Relaxed surfaces of BRh2 (P42/mnm)

Miller indices refer to the conventional cell with roughly a = 5.0 Å, c = 3.0 Å. A slab's termination, or an adsorbate's site, needn't be the most stable one. Unless it was free, the lattice is the bulk crystal's, which may come from another functional.

A (101) slab (10 B and 20 Rh atoms), relaxed in r2SCAN with the first 10 atoms held:
30
Lattice="4.9209 0 0 0 5.7812 0 0 0 26.1991" pbc="T T F"
Rh 1.456 1.946 11.281
Rh 1.005 4.837 11.281
Rh 3.465 0.236 12.336
Rh 3.916 3.126 12.336
B 2.46 1.887 13.1
B 0 4.778 13.1
Rh 1.005 0.648 13.864
Rh 1.456 3.539 13.864
Rh 3.465 1.828 14.918
Rh 3.916 4.719 14.918
Rh 3.144 2.569 7.659
Rh 4.237 5.459 7.659
B 0.066 1.569 7.825
B 2.394 4.46 7.825
Rh 1.768 0.515 8.493
Rh 0.692 3.405 8.493
Rh 4.19 1.347 9.845
Rh 3.191 4.237 9.845
B 2.445 0.33 10.456
B 0.015 3.221 10.456
B 4.906 0.553 15.743
B 2.476 3.444 15.743
Rh 0.731 2.427 16.354
Rh 1.73 5.318 16.354
Rh 4.229 0.369 17.706
Rh 3.152 3.26 17.706
B 4.855 2.205 18.374
B 2.526 5.096 18.374
Rh 1.777 1.206 18.54
Rh 0.684 4.096 18.54

A (110) slab (10 B and 20 Rh atoms), relaxed in r2SCAN with the first 16 atoms held:
30
Lattice="3.0343 0 0 0 6.9592 0 0 0 31.1004" pbc="T T F"
B 0 0 12.071
Rh 1.517 1.421 12.071
B 1.517 3.48 12.071
Rh 1.517 5.538 12.071
Rh 0 3.48 13.492
Rh 0 0 14.129
B 1.517 0 15.55
Rh 1.517 2.059 15.55
B 0 3.48 15.55
Rh 1.517 4.901 15.55
Rh 0 0 16.971
Rh 0 3.48 17.609
B 0 0 19.03
Rh 1.517 1.421 19.03
B 1.517 3.48 19.03
Rh 1.517 5.538 19.03
Rh 0 0 7.264
B 1.517 0 8.54
B 0 3.48 8.453
Rh 1.517 2.099 8.726
Rh 1.517 4.86 8.726
Rh 0 0 10.04
Rh 0 3.48 10.62
Rh 0 3.48 20.48
Rh 0 0 21.061
Rh 1.517 2.099 22.375
Rh 1.517 4.86 22.375
B 1.517 0 22.56
B 0 3.48 22.648
Rh 0 0 23.837

A (100) slab (6 B and 12 Rh atoms), relaxed in r2SCAN with the first 8 atoms held:
18
Lattice="3.0343 0 0 0 4.9209 0 0 0 28.6518" pbc="T T F"
Rh 1.517 1.005 11.64
Rh 0 3.465 12.091
B 1.517 2.46 13.096
Rh 0 1.456 14.1
Rh 1.517 3.916 14.551
B 0 0 15.556
Rh 1.517 1.005 16.561
Rh 0 3.465 17.012
Rh 0 3.557 7.665
B 1.517 2.293 8.128
Rh 0 1.024 8.777
Rh 1.517 3.563 9.907
B 0 4.9 10.566
B 1.517 2.439 18.085
Rh 0 1.103 18.745
Rh 1.517 3.485 19.875
B 0 4.754 20.524
Rh 1.517 1.096 20.987

A (111) slab (20 B and 40 Rh atoms), relaxed in r2SCAN with the first 18 atoms held:
60
Lattice="5.7812 0 0 2.596 11.115 0 0 0 25.7746" pbc="T T F"
Rh 5.428 0.266 10.81
Rh 3.835 5.824 10.81
B 2.596 2.401 11.744
B 6.785 7.958 11.744
Rh 5.546 4.535 12.678
Rh 3.953 10.092 12.678
B 5.487 0.222 12.887
Rh 0.944 1.866 12.887
Rh 2.655 4.136 12.887
B 3.894 5.78 12.887
Rh 5.133 7.423 12.887
Rh 6.844 9.693 12.887
Rh 3.835 1.467 13.097
Rh 2.243 7.024 13.097
B 1.003 3.601 14.031
B 5.192 9.158 14.031
Rh 5.546 0.178 14.965
Rh 3.953 5.735 14.965
B 7.995 10.483 7.702
Rh 3.611 0.012 7.966
Rh 7.453 8.481 8.108
B 5.551 8.942 8.148
Rh 3.11 2.672 8.286
B 1.199 3.347 8.32
Rh 6.092 1.413 8.411
Rh 2.48 5.23 8.383
Rh 5.245 4.361 8.576
Rh 4.713 7.118 8.583
Rh 3.883 9.939 8.629
B 2.802 7.063 9.282
B 4.307 1.301 9.405
Rh 6.667 6.493 10.292
Rh 5.962 9.288 10.307
Rh 2.426 0.896 10.37
Rh 1.549 3.693 10.386
B 5.536 4.702 10.544
B 4.071 10.178 10.642
Rh 4.406 2.883 10.777
Rh 2.857 8.439 10.81
Rh 4.931 3.12 14.964
Rh 3.382 8.676 14.997
B 3.717 1.381 15.132
B 2.252 6.857 15.23
Rh 6.239 7.866 15.388
Rh 5.362 10.663 15.405
Rh 1.826 2.271 15.468
Rh 6.903 5.066 15.483
B 3.481 10.258 16.37
B 4.986 4.496 16.492
Rh 3.905 1.62 17.145
Rh 3.075 4.441 17.192
Rh 2.543 7.198 17.199
Rh 5.308 6.329 17.392
Rh 7.477 10.146 17.364
B 6.59 8.212 17.455
Rh 4.678 8.887 17.489
B 2.238 2.617 17.626
Rh 6.116 3.078 17.666
Rh 1.581 0.432 17.809
B 5.575 1.076 18.073

A (210) slab (20 B and 40 Rh atoms), relaxed in r2SCAN with the first 22 atoms held:
60
Lattice="6.0686 0 0 0 11.0035 0 0 0 25.3435" pbc="T T F"
Rh 0 5.052 10.719
Rh 3.034 5.052 10.719
Rh 1.517 10.151 10.92
Rh 4.551 10.151 10.92
B 1.517 1.1 11.571
B 4.551 1.1 11.571
Rh 1.517 3.053 12.222
Rh 4.551 3.053 12.222
Rh 0 8.152 12.424
Rh 3.034 8.152 12.424
B 0 4.401 12.672
B 3.034 4.401 12.672
Rh 0 0.651 12.919
Rh 3.034 0.651 12.919
Rh 1.517 5.749 13.121
Rh 4.551 5.749 13.121
B 1.517 7.702 13.772
B 4.551 7.702 13.772
Rh 1.517 9.655 14.423
Rh 4.551 9.655 14.423
Rh 0 3.75 14.625
Rh 3.034 3.75 14.625
B 1.517 9.757 7.81
B 3.054 2.103 8.218
B 6.049 2.103 8.218
Rh 3.06 6.362 8.22
Rh 6.043 6.362 8.22
Rh 1.517 0.684 8.351
Rh 4.551 0.66 8.395
Rh 3.212 9.105 8.472
Rh 5.891 9.105 8.472
Rh 1.517 3.467 8.667
Rh 4.551 3.464 8.683
B 1.517 5.46 9.201
B 4.551 5.453 9.232
Rh 1.517 7.408 10.176
Rh 3.037 1.771 10.321
Rh 6.066 1.771 10.321
Rh 4.551 7.35 10.291
B 0.001 8.83 10.46
B 3.033 8.83 10.46
B 3.035 10.976 14.884
B 6.067 10.976 14.884
Rh 0.003 7.032 15.022
Rh 3.031 7.032 15.022
Rh 1.517 1.453 15.053
Rh 4.551 1.395 15.167
B 1.517 3.35 16.112
B 4.551 3.343 16.143
Rh 1.517 5.338 16.661
Rh 4.551 5.335 16.676
Rh 1.517 8.143 16.948
Rh 0.177 10.701 16.872
Rh 2.857 10.701 16.872
Rh 4.551 8.119 16.992
Rh 0.025 2.441 17.123
Rh 3.009 2.441 17.123
B 0.02 6.7 17.125
B 3.015 6.7 17.125
B 4.551 10.049 17.533

A (310) slab (28 B and 56 Rh atoms), relaxed in r2SCAN with the first 32 atoms held:
84
Lattice="6.0686 0 0 0 15.5612 0 0 0 25.2329" pbc="T T F"
Rh 0 9.972 10.567
Rh 3.034 9.972 10.567
Rh 1.517 7.495 10.918
Rh 4.551 7.495 10.918
Rh 1.517 0.285 11.203
Rh 4.551 0.285 11.203
Rh 0 13.37 11.553
Rh 3.034 13.37 11.553
B 0 1.556 11.838
B 3.034 1.556 11.838
B 1.517 9.337 11.838
B 4.551 9.337 11.838
Rh 0 5.304 12.124
Rh 3.034 5.304 12.124
Rh 1.517 2.827 12.474
Rh 4.551 2.827 12.474
Rh 1.517 11.178 12.759
Rh 4.551 11.178 12.759
Rh 0 8.701 13.109
Rh 3.034 8.701 13.109
B 1.517 4.668 13.394
B 4.551 4.668 13.394
B 0 12.449 13.394
B 3.034 12.449 13.394
Rh 0 0.635 13.68
Rh 3.034 0.635 13.68
Rh 1.517 13.72 14.03
Rh 4.551 13.72 14.03
Rh 1.517 6.51 14.315
Rh 4.551 6.51 14.315
Rh 0 4.033 14.665
Rh 3.034 4.033 14.665
Rh 3.065 4.228 7.666
Rh 6.029 4.164 7.692
B 1.502 7.484 7.689
Rh 5.886 6.808 8.327
Rh 1.551 1.068 8.362
Rh 4.511 1.06 8.409
B 1.545 3.119 8.445
Rh 3.211 6.892 8.36
Rh 4.551 9.342 8.437
Rh 1.513 9.386 8.361
B 4.513 3.101 8.52
B 3.056 10.767 8.568
B 6.052 10.797 8.598
Rh 0.001 14.263 8.837
Rh 3.03 14.399 8.908
Rh 1.542 11.969 9.402
Rh 4.532 11.964 9.426
B 0.017 0.611 9.608
Rh 1.545 4.929 9.752
Rh 4.517 4.848 9.865
Rh 3.005 2.566 10.034
Rh 0.025 2.637 10.063
B 1.525 13.927 10.215
B 4.542 13.931 10.21
B 0 6.239 10.259
B 3.031 6.283 10.277
B 1.508 0.074 15.023
B 4.559 0.079 15.018
B 6.065 7.722 14.956
B 3.035 7.767 14.974
Rh 3.059 11.368 15.17
Rh 6.039 11.439 15.199
Rh 1.483 9.157 15.368
Rh 4.579 9.076 15.481
B 3.051 13.394 15.625
Rh 1.498 2.041 15.807
Rh 4.576 2.036 15.831
Rh 6.065 15.167 16.325
Rh 3.036 15.304 16.396
B 3.018 3.208 16.635
B 0.022 3.238 16.665
B 1.479 10.904 16.713
Rh 1.517 4.664 16.796
B 4.58 10.886 16.788
Rh 1.477 12.946 16.824
Rh 4.547 4.619 16.872
Rh 0.177 7.113 16.873
Rh 2.852 7.197 16.906
Rh 4.586 12.937 16.871
B 4.536 6.521 17.544
Rh 2.994 9.842 17.541
Rh 0.03 9.777 17.567

A (301) slab (16 B and 32 Rh atoms), relaxed in r2SCAN with the first 18 atoms held:
48
Lattice="4.9209 0 0 0 10.3479 0 0 0 25.8836" pbc="T T F"
Rh 1.005 4.811 11.336
Rh 1.456 9.985 11.336
B 0 2.998 11.499
B 2.46 8.172 11.499
Rh 3.916 1.186 11.661
Rh 3.465 6.36 11.661
Rh 1.456 2.306 12.779
Rh 1.005 7.48 12.779
B 2.46 0.494 12.942
B 0 5.668 12.942
Rh 3.916 3.855 13.104
Rh 3.465 9.029 13.104
Rh 1.456 4.975 14.222
Rh 1.005 10.149 14.222
B 2.46 3.163 14.385
B 0 8.337 14.385
Rh 3.465 1.35 14.547
Rh 3.916 6.524 14.547
Rh 3.295 8.752 7.744
Rh 4.092 3.654 7.901
Rh 0.726 9.926 8.332
B 2.335 2.824 8.439
Rh 1.663 4.773 8.407
B 0.003 7.905 8.484
Rh 3.129 0.985 8.961
Rh 4.292 6.034 8.977
B 2.387 9.411 9.414
Rh 0.689 2.273 9.594
Rh 1.672 7.37 9.639
B 4.884 0.375 10.019
B 2.555 5.473 10.056
Rh 3.203 3.488 10.367
Rh 4.121 8.729 10.375
Rh 0.743 2.674 15.517
Rh 1.66 7.781 15.509
B 0.094 0.688 15.828
B 2.423 5.786 15.865
Rh 4.133 9.139 16.245
Rh 3.15 3.888 16.289
B 4.847 7.098 16.469
Rh 1.831 0.127 16.907
Rh 0.668 5.177 16.922
B 4.795 3.337 17.445
B 2.463 8.604 17.4
Rh 4.123 1.388 17.477
Rh 3.187 6.583 17.551
Rh 1.632 2.507 17.982
Rh 0.834 7.757 18.14
